Relaxed structures from a DFT study of CH2CC adsorbed on Si-terminated CoSi2(111)

They can include metastable forms and reference structures, such as a clean host or a free molecule. Learned potentials proposed many of the starting structures, and made any amorphous part.

A slab (C3Co36H2Si72), relaxed in rev-vdW-DF2 with the first 54 atoms held:
113
Lattice="11.3475 0 0 -5.6737 9.8272 0 0 0 27.5" pbc="T T F"
Si 0 2.184 6
Si 3.783 2.184 6
Si 7.565 2.184 6
Si -1.891 5.46 6
Si 1.891 5.46 6
Si 5.674 5.46 6
Si -3.782 8.735 6
Si 0 8.735 6
Si 3.783 8.735 6
Co 1.891 1.092 6.772
Co 5.674 1.092 6.772
Co 9.456 1.092 6.772
Co 0 4.368 6.772
Co 3.783 4.368 6.772
Co 7.565 4.368 6.772
Co -1.891 7.643 6.772
Co 1.891 7.643 6.772
Co 5.674 7.643 6.772
Si 0 0 7.544
Si 3.783 0 7.544
Si 7.565 0 7.544
Si -1.891 3.276 7.544
Si 1.891 3.276 7.544
Si 5.674 3.276 7.544
Si -3.783 6.552 7.544
Si 0 6.552 7.544
Si 3.783 6.552 7.544
Si 1.891 1.092 9.088
Si 5.674 1.092 9.088
Si 9.456 1.092 9.088
Si 0 4.368 9.088
Si 3.783 4.368 9.088
Si 7.565 4.368 9.088
Si -1.891 7.643 9.088
Si 1.891 7.643 9.088
Si 5.674 7.643 9.088
Co 0 0 9.861
Co 3.783 0 9.861
Co 7.565 0 9.861
Co -1.891 3.276 9.861
Co 1.891 3.276 9.861
Co 5.674 3.276 9.861
Co -3.783 6.552 9.861
Co 0 6.552 9.861
Co 3.783 6.552 9.861
Si 0 2.184 10.633
Si 3.783 2.184 10.633
Si 7.565 2.184 10.633
Si -1.891 5.46 10.633
Si 1.891 5.46 10.633
Si 5.674 5.46 10.633
Si -3.782 8.735 10.633
Si 0 8.735 10.633
Si 3.783 8.735 10.633
Si -1.863 3.259 12.186
Si 1.92 3.273 12.195
Si 5.7 3.26 12.187
Si -3.757 6.545 12.185
Si 0.035 6.541 12.186
Si 3.801 6.538 12.181
Si -1.843 9.812 12.192
Si 1.921 9.803 12.196
Si 5.68 9.803 12.193
Co 0.022 2.163 12.936
Co 3.812 2.171 12.936
Co 7.59 2.171 12.932
Co -1.866 5.449 12.931
Co 5.696 5.448 12.931
Co -3.754 8.74 12.911
Co 1.914 5.463 12.974
Co 0.042 8.713 12.963
Co 3.789 8.708 12.973
Si 1.914 1.089 13.703
Si 5.697 1.075 13.71
Si 9.472 1.075 13.712
Si 0.014 4.356 13.683
Si 3.802 4.362 13.697
Si 7.58 4.354 13.685
Si -1.874 7.636 13.686
Si 5.699 7.633 13.677
Si 1.911 7.632 13.807
Si 0.016 2.176 15.249
Si 3.805 2.185 15.249
Si 7.582 2.17 15.237
Si -1.926 5.43 15.224
Si 5.71 5.446 15.238
Si -3.746 8.75 15.212
Si 1.896 5.47 15.288
Si 0.024 8.687 15.284
Si 3.786 8.682 15.307
Co 1.915 1.097 16.012
Co 5.679 1.062 16.013
Co 9.484 1.063 16.017
Co 7.565 4.338 15.997
Co -0.013 4.369 15.971
Co 3.79 4.379 15.99
Co -1.899 7.632 15.978
Co 5.738 7.65 15.952
Co 1.917 7.634 16.21
Si 7.577 0.086 16.663
Si 1.892 3.28 16.65
Si 5.668 3.254 16.674
Si 9.456 3.255 16.666
Si -3.768 6.534 16.654
Si -5.632 9.821 16.652
Si -1.894 9.812 16.675
Si -0.153 6.493 16.756
Si 3.962 6.518 16.772
C 1.048 6.958 18.02
C 2.268 7.139 18.301
C 3.629 6.893 18.68
H 4.214 7.791 18.922
H 3.778 6.091 19.415

A slab (C3Co36H2Si72), relaxed in rev-vdW-DF2 with the first 54 atoms held:
113
Lattice="11.3475 0 0 -5.6737 9.8272 0 0 0 27.5" pbc="T T F"
Si 0 2.184 6
Si 3.783 2.184 6
Si 7.565 2.184 6
Si -1.891 5.46 6
Si 1.891 5.46 6
Si 5.674 5.46 6
Si -3.782 8.735 6
Si 0 8.735 6
Si 3.783 8.735 6
Co 1.891 1.092 6.772
Co 5.674 1.092 6.772
Co 9.456 1.092 6.772
Co 0 4.368 6.772
Co 3.783 4.368 6.772
Co 7.565 4.368 6.772
Co -1.891 7.643 6.772
Co 1.891 7.643 6.772
Co 5.674 7.643 6.772
Si 0 0 7.544
Si 3.783 0 7.544
Si 7.565 0 7.544
Si -1.891 3.276 7.544
Si 1.891 3.276 7.544
Si 5.674 3.276 7.544
Si -3.783 6.552 7.544
Si 0 6.552 7.544
Si 3.783 6.552 7.544
Si 1.891 1.092 9.088
Si 5.674 1.092 9.088
Si 9.456 1.092 9.088
Si 0 4.368 9.088
Si 3.783 4.368 9.088
Si 7.565 4.368 9.088
Si -1.891 7.643 9.088
Si 1.891 7.643 9.088
Si 5.674 7.643 9.088
Co 0 0 9.861
Co 3.783 0 9.861
Co 7.565 0 9.861
Co -1.891 3.276 9.861
Co 1.891 3.276 9.861
Co 5.674 3.276 9.861
Co -3.783 6.552 9.861
Co 0 6.552 9.861
Co 3.783 6.552 9.861
Si 0 2.184 10.633
Si 3.783 2.184 10.633
Si 7.565 2.184 10.633
Si -1.891 5.46 10.633
Si 1.891 5.46 10.633
Si 5.674 5.46 10.633
Si -3.782 8.735 10.633
Si 0 8.735 10.633
Si 3.783 8.735 10.633
Si 7.581 0.002 12.192
Si -1.89 3.288 12.189
Si 1.917 3.259 12.186
Si 5.688 3.252 12.18
Si 3.809 6.527 12.187
Si 7.575 6.52 12.187
Si 0.053 6.553 12.2
Si -5.663 9.818 12.176
Si -1.865 9.818 12.183
Co -0.008 2.192 12.914
Co -1.856 5.479 12.934
Co -3.764 8.709 12.916
Co 3.799 8.723 12.919
Co 3.804 2.168 12.972
Co 7.573 2.187 12.95
Co 1.942 5.429 12.971
Co 5.68 5.417 12.959
Co 0.025 8.746 12.962
Si 1.861 1.069 13.639
Si 9.453 1.085 13.71
Si 0.02 4.37 13.718
Si 7.6 4.377 13.716
Si 1.909 7.631 13.713
Si 5.677 7.62 13.686
Si -1.873 7.663 13.727
Si 5.698 1.101 13.773
Si 3.809 4.324 13.792
Si 3.71 2.068 15.229
Si -0.037 2.2 15.207
Si -1.831 5.54 15.241
Si -3.835 8.709 15.2
Si 3.807 8.719 15.215
Si 7.591 2.23 15.261
Si 1.975 5.394 15.297
Si 5.675 5.43 15.251
Si 0.03 8.758 15.279
Co 1.794 1.061 15.917
Co 9.45 1.098 16.021
Co 0.012 4.404 16.029
Co 7.696 4.434 16.023
Co 1.923 7.602 16.005
Co 5.655 7.592 15.997
Co 5.759 1.087 16.143
Co -1.867 7.734 16.056
Co 3.826 4.183 16.195
Si 1.788 3.201 16.7
Si -1.813 3.268 16.683
Si 3.785 6.49 16.7
Si -3.748 6.631 16.657
Si 0.012 6.58 16.698
Si 1.977 9.755 16.655
Si 5.638 9.789 16.676
Si -2.161 9.814 16.861
Si 5.986 3.726 17.047
C 4.628 2.538 17.064
C 4.621 1.244 17.734
C 5.872 0.785 18.266
H 0.22 9.597 18.681
H 6.545 1.503 18.754
